Relaxed structures: Pm-3n Mo3Ga(111) on Fm-3m Cu(111)

1 cell of Mo3Ga(111) on 7 of Cu(111), with [10-1] along [2-31]; the film is strained by −4.3% and −4.3% in the plane and +4.0% along its normal. The learned potential PET-MAD placed the film on the substrate, for up to three pairs of terminations. DFT then relaxed up to 6 Å on each side of the interface, with the rest of the substrate held and the rest of the film rigid, and the same atoms of each slab alone.

The interface (42 Cu, 9 Ga and 27 Mo atoms), relaxed in r2SCAN+rVV10:
78
Lattice="-1.262 6.5574 0 -5.0479 -4.3716 0 0 0 38.4" pbc="T T F"
Cu -5.047 -1.462 6.883
Cu -2.523 -1.462 6.883
Cu -3.785 0.724 6.883
Cu -1.261 0.724 6.883
Cu -5.047 2.91 6.883
Cu -2.523 2.91 6.883
Cu -1.261 5.095 6.883
Cu -5.048 -2.92 8.911
Cu -3.786 -0.734 8.911
Cu -1.262 -0.734 8.911
Cu -5.048 1.452 8.911
Cu -2.524 1.452 8.911
Cu -3.786 3.638 8.911
Cu -1.262 3.638 8.911
Cu -3.781 -2.184 10.943
Cu -5.043 0.002 10.943
Cu -2.519 0.002 10.943
Cu -6.305 2.188 10.943
Cu -3.781 2.188 10.943
Cu -1.257 2.188 10.943
Cu -2.519 4.374 10.943
Cu -5.063 -1.453 12.983
Cu -2.528 -1.458 13.004
Cu -3.787 0.73 12.976
Cu -1.261 0.717 12.981
Cu -5.041 2.924 12.982
Cu -2.524 2.914 13.004
Cu -1.265 5.101 13.004
Cu -5.048 -2.921 14.996
Cu -3.808 -0.731 15.017
Cu -2.511 1.427 15.021
Cu -5.029 1.471 15.014
Cu -1.268 -0.76 15.063
Cu -3.761 3.642 15.06
Cu -1.278 3.654 15.068
Cu -3.762 -2.2 17.038
Cu -1.272 6.534 17.03
Cu -2.565 -0.095 17.082
Cu -5.089 0.082 17.076
Cu -3.68 2.184 17.073
Cu -1.259 2.203 17.05
Cu -2.515 4.372 18.14
Mo -5.153 -1.323 19.198
Mo -1.277 0.548 19.189
Mo -4.878 2.95 19.188
Ga -3.762 0.729 19.817
Mo -2.798 -1.681 20.523
Mo -2.17 2.769 20.516
Mo -1.291 5.45 20.529
Ga -5.033 -2.918 21.383
Mo -5.021 -0.333 22.062
Mo -2.224 0.162 22.061
Mo -4.056 2.343 22.056
Ga -2.505 4.365 22.767
Mo -3.766 -1.833 23.527
Mo -5.979 2.001 23.526
Mo -1.553 2.001 23.529
Ga -3.767 0.725 24.279
Mo -1.558 -0.561 25.008
Mo -3.76 3.283 25.008
Mo -0.938 3.825 25.008
Ga -5.03 -2.919 25.75
Mo -3.458 -0.919 26.481
Mo -5.346 1.278 26.48
Mo -2.5 1.816 26.481
Ga -2.507 4.367 27.226
Mo -5.353 -1.301 27.948
Mo -1.224 0.365 27.952
Mo -4.729 3.108 27.951
Ga -3.77 0.724 28.619
Mo -2.788 -1.576 29.459
Mo -2.268 2.724 29.46
Mo -1.204 5.393 29.461
Ga -5.03 -2.92 30.121
Mo -4.891 -0.423 30.832
Mo -2.211 0.319 30.827
Mo -4.193 2.275 30.831
Ga -2.506 4.373 31.619

The strained slab of Pm-3n Mo3Ga(111) alone (9 Ga and 27 Mo atoms), relaxed in r2SCAN+rVV10:
36
Lattice="-1.262 6.5574 0 -5.0479 -4.3716 0 0 0 25.6" pbc="T T F"
Mo -5.127 -1.382 6.532
Mo -1.241 0.576 6.522
Mo -4.999 2.995 6.49
Ga -3.779 0.754 7.137
Mo -2.808 -1.738 7.936
Mo -2.121 2.78 7.922
Mo -1.346 5.48 7.932
Ga -5.038 -2.922 8.758
Mo -5.023 -0.321 9.415
Mo -2.244 0.154 9.415
Mo -4.05 2.333 9.413
Ga -2.511 4.361 10.161
Mo -3.778 -1.825 10.897
Mo -5.976 2 10.896
Mo -1.559 1.992 10.898
Ga -3.772 0.724 11.649
Mo -1.564 -0.564 12.379
Mo -3.766 3.28 12.379
Mo -0.944 3.823 12.379
Ga -5.037 -2.921 13.121
Mo -3.464 -0.922 13.852
Mo -5.352 1.275 13.851
Mo -2.506 1.814 13.852
Ga -2.513 4.365 14.597
Mo -5.359 -1.303 15.319
Mo -1.23 0.363 15.323
Mo -4.735 3.105 15.322
Ga -3.776 0.722 15.99
Mo -2.794 -1.579 16.831
Mo -2.274 2.722 16.832
Mo -1.21 5.39 16.832
Ga -5.036 -2.923 17.493
Mo -4.897 -0.426 18.203
Mo -2.217 0.317 18.198
Mo -4.199 2.273 18.202
Ga -2.512 4.37 18.99

The interface (42 Cu, 9 Ga and 27 Mo atoms), relaxed in r2SCAN+rVV10:
78
Lattice="-1.262 6.5574 0 -5.0479 -4.3716 0 0 0 38.4" pbc="T T F"
Cu -5.047 -1.462 7.145
Cu -2.523 -1.462 7.145
Cu -3.785 0.724 7.145
Cu -1.261 0.724 7.145
Cu -5.047 2.91 7.145
Cu -2.523 2.91 7.145
Cu -1.261 5.095 7.145
Cu -5.048 -2.92 9.173
Cu -3.786 -0.734 9.173
Cu -1.262 -0.734 9.173
Cu -5.048 1.452 9.173
Cu -2.524 1.452 9.173
Cu -3.786 3.638 9.173
Cu -1.262 3.638 9.173
Cu -3.781 -2.184 11.205
Cu -5.043 0.002 11.205
Cu -2.519 0.002 11.205
Cu -6.305 2.188 11.205
Cu -3.781 2.188 11.205
Cu -1.257 2.188 11.205
Cu -2.519 4.374 11.205
Cu -2.519 -1.446 13.25
Cu -2.518 2.908 13.246
Cu -5.034 -1.46 13.258
Cu -3.792 0.741 13.257
Cu -1.259 0.729 13.26
Cu -5.06 2.913 13.25
Cu -1.269 5.091 13.259
Cu -3.781 3.637 15.248
Cu -5.062 -2.928 15.33
Cu -3.766 -0.699 15.3
Cu -1.252 -0.715 15.324
Cu -5.087 1.449 15.307
Cu -2.507 1.439 15.309
Cu -1.24 3.606 15.299
Cu -3.814 -2.16 17.244
Cu -3.773 2.118 17.239
Cu -2.478 4.394 17.248
Cu -5.042 -0.01 17.412
Cu -2.473 -0.047 17.501
Cu -1.315 2.178 17.5
Cu -5.001 -4.311 17.576
Ga -3.795 3.602 19.097
Mo -4.888 -1.602 19.634
Mo -3.774 0.901 19.64
Mo -1.459 4.928 19.643
Ga -1.262 0.676 20.327
Mo -2.912 -1.341 21.145
Mo -5.012 2.454 21.14
Mo -2.206 3.107 21.15
Ga -5.056 -0.049 21.918
Mo -5.067 -2.635 22.606
Mo -2.813 1.231 22.609
Mo -2.244 5.619 22.603
Ga -3.796 3.592 23.354
Mo -3.488 -0.593 24.083
Mo -5.375 1.58 24.081
Mo -1.262 3.228 24.084
Ga -1.271 0.675 24.831
Mo -4.101 -2.424 25.572
Mo -3.481 1.96 25.572
Mo -2.542 4.675 25.572
Ga -5.058 -0.053 26.313
Mo -2.541 -0.418 27.039
Mo -6 2.31 27.04
Mo -1.584 2.32 27.039
Ga -3.796 3.59 27.791
Mo -4.727 -1.674 28.519
Mo -3.822 1.043 28.516
Mo -1.579 4.843 28.518
Ga -1.274 0.676 29.145
Mo -2.791 -1.335 30.037
Mo -5.08 2.552 30.036
Mo -2.258 2.998 30.035
Ga -5.061 -0.056 30.691
Mo -5.246 -2.55 31.342
Mo -2.812 1.029 31.338
Mo -2.073 5.729 31.343

The strained slab of Pm-3n Mo3Ga(111) alone (9 Ga and 27 Mo atoms), relaxed in r2SCAN+rVV10:
36
Lattice="-1.262 6.5574 0 -5.0479 -4.3716 0 0 0 25.6" pbc="T T F"
Ga -3.797 3.594 6.615
Mo -4.846 -1.659 7.361
Mo -3.777 0.936 7.356
Mo -1.495 4.928 7.355
Ga -1.271 0.671 8.037
Mo -2.926 -1.359 8.751
Mo -4.988 2.448 8.756
Mo -2.21 3.129 8.751
Ga -5.058 -0.052 9.569
Mo -5.071 -2.633 10.26
Mo -2.817 1.228 10.26
Mo -2.242 5.619 10.26
Ga -3.796 3.592 10.987
Mo -3.486 -0.593 11.73
Mo -5.378 1.584 11.728
Mo -1.267 3.227 11.732
Ga -1.273 0.676 12.481
Mo -4.102 -2.423 13.222
Mo -3.483 1.961 13.221
Mo -2.544 4.676 13.221
Ga -5.06 -0.052 13.963
Mo -2.543 -0.417 14.689
Mo -6.002 2.311 14.689
Mo -1.585 2.321 14.688
Ga -3.798 3.591 15.441
Mo -4.729 -1.673 16.169
Mo -3.823 1.044 16.166
Mo -1.58 4.844 16.168
Ga -1.276 0.677 16.794
Mo -2.793 -1.334 17.687
Mo -5.082 2.553 17.686
Mo -2.26 2.999 17.685
Ga -5.063 -0.055 18.341
Mo -5.248 -2.549 18.992
Mo -2.813 1.03 18.988
Mo -2.075 5.73 18.993
